Relaxed structures: Fe3InSn2

In Fe3InSn2, every In atom was replaced by Mg or Pb. Each began in the structure of Fe3InSn2, and the atoms and the lattice relaxed within its symmetry.

Fe3InSn2 (P6/mmm), spin-polarized, not the ground state, relaxed in optPBE-vdW (VASP):
{"group": "P6/mmm", "cell": {"a": 5.345, "c": 4.426}, "sites": [["Fe", "3f", 0, 0.5, 0], ["In", "1a", 0, 0, 0], ["Sn", "2d", "1/3", "2/3", 0.5]]}

Fe3InSn2 (P6/mmm), spin-polarized, not the ground state, relaxed in rev-vdW-DF2 (VASP):
{"group": "P6/mmm", "cell": {"a": 5.281, "c": 4.362}, "sites": [["Fe", "3f", 0, 0.5, 0], ["In", "1a", 0, 0, 0], ["Sn", "2d", "1/3", "2/3", 0.5]]}

Fe3InSn2 (P6/mmm), spin-polarized, not the ground state, relaxed in r2SCAN (VASP) (doubtful):
{"group": "P6/mmm", "cell": {"a": 5.315, "c": 4.448}, "sites": [["Fe", "3f", 0, 0.5, 0], ["In", "1a", 0, 0, 0], ["Sn", "2d", "1/3", "2/3", 0.5]]}

Fe3InSn2 (P6/mmm), spin-polarized, not the ground state, relaxed in HSE06 (our DFT code) (doubtful):
{"group": "P6/mmm", "cell": {"a": 5.419, "c": 4.551}, "sites": [["Fe", "3f", 0, 0.5, 0], ["In", "1a", 0, 0, 0], ["Sn", "2d", "1/3", "2/3", 0.5]]}

Fe3InSn2 (P6/mmm), spin-polarized, not the ground state, relaxed in HSE12s (our DFT code) (doubtful):
{"group": "P6/mmm", "cell": {"a": 5.521, "c": 4.575}, "sites": [["Fe", "3f", 0, 0.5, 0], ["In", "1a", 0, 0, 0], ["Sn", "2d", "1/3", "2/3", 0.5]]}

Fe3InSn2 (P6/mmm), spin-polarized, not the ground state, relaxed in WC (SIESTA):
{"group": "P6/mmm", "cell": {"a": 5.275, "c": 4.39}, "sites": [["Fe", "3f", 0, 0.5, 0], ["In", "1a", 0, 0, 0], ["Sn", "2d", "1/3", "2/3", 0.5]]}

Fe3MgSn2 (P6/mmm), spin-polarized, relaxed in optPBE-vdW (VASP):
{"group": "P6/mmm", "cell": {"a": 5.304, "c": 4.402}, "sites": [["Fe", "3f", 0, 0.5, 0], ["Mg", "1a", 0, 0, 0], ["Sn", "2d", "1/3", "2/3", 0.5]]}

Fe3MgSn2 (P6/mmm), spin-polarized, relaxed in r2SCAN (VASP) (doubtful):
{"group": "P6/mmm", "cell": {"a": 5.314, "c": 4.416}, "sites": [["Fe", "3f", 0, 0.5, 0], ["Mg", "1a", 0, 0, 0], ["Sn", "2d", "1/3", "2/3", 0.5]]}

Fe3MgSn2 (P6/mmm), spin-polarized, relaxed in HSE06 (our DFT code) (doubtful):
{"group": "P6/mmm", "cell": {"a": 5.429, "c": 4.48}, "sites": [["Fe", "3f", 0, 0.5, 0], ["Mg", "1a", 0, 0, 0], ["Sn", "2d", "1/3", "2/3", 0.5]]}

Fe3MgSn2 (P6/mmm), spin-polarized, relaxed in HSE12s (our DFT code) (doubtful):
{"group": "P6/mmm", "cell": {"a": 5.607, "c": 4.539}, "sites": [["Fe", "3f", 0, 0.5, 0], ["Mg", "1a", 0, 0, 0], ["Sn", "2d", "1/3", "2/3", 0.5]]}

Fe3PbSn2 (P6/mmm), spin-polarized, not the ground state, relaxed in optPBE-vdW (VASP):
{"group": "P6/mmm", "cell": {"a": 5.418, "c": 4.454}, "sites": [["Fe", "3f", 0, 0.5, 0], ["Pb", "1a", 0, 0, 0], ["Sn", "2d", "1/3", "2/3", 0.5]]}

Fe3PbSn2 (P6/mmm), spin-polarized, not the ground state, relaxed in rev-vdW-DF2 (VASP):
{"group": "P6/mmm", "cell": {"a": 5.342, "c": 4.388}, "sites": [["Fe", "3f", 0, 0.5, 0], ["Pb", "1a", 0, 0, 0], ["Sn", "2d", "1/3", "2/3", 0.5]]}

Fe3PbSn2 (P6/mmm), spin-polarized, not the ground state, relaxed in r2SCAN (VASP) (doubtful):
{"group": "P6/mmm", "cell": {"a": 5.401, "c": 4.498}, "sites": [["Fe", "3f", 0, 0.5, 0], ["Pb", "1a", 0, 0, 0], ["Sn", "2d", "1/3", "2/3", 0.5]]}

Fe3PbSn2 (P6/mmm), spin-polarized, not the ground state, relaxed in HSE06 (our DFT code) (doubtful):
{"group": "P6/mmm", "cell": {"a": 5.492, "c": 4.567}, "sites": [["Fe", "3f", 0, 0.5, 0], ["Pb", "1a", 0, 0, 0], ["Sn", "2d", "1/3", "2/3", 0.5]]}

Fe3PbSn2 (P6/mmm), spin-polarized, not the ground state, relaxed in HSE12s (our DFT code) (doubtful):
{"group": "P6/mmm", "cell": {"a": 5.57, "c": 4.614}, "sites": [["Fe", "3f", 0, 0.5, 0], ["Pb", "1a", 0, 0, 0], ["Sn", "2d", "1/3", "2/3", 0.5]]}

Fe3PbSn2 (P6/mmm), spin-polarized, not the ground state, relaxed in WC (SIESTA):
{"group": "P6/mmm", "cell": {"a": 5.354, "c": 4.412}, "sites": [["Fe", "3f", 0, 0.5, 0], ["Pb", "1a", 0, 0, 0], ["Sn", "2d", "1/3", "2/3", 0.5]]}
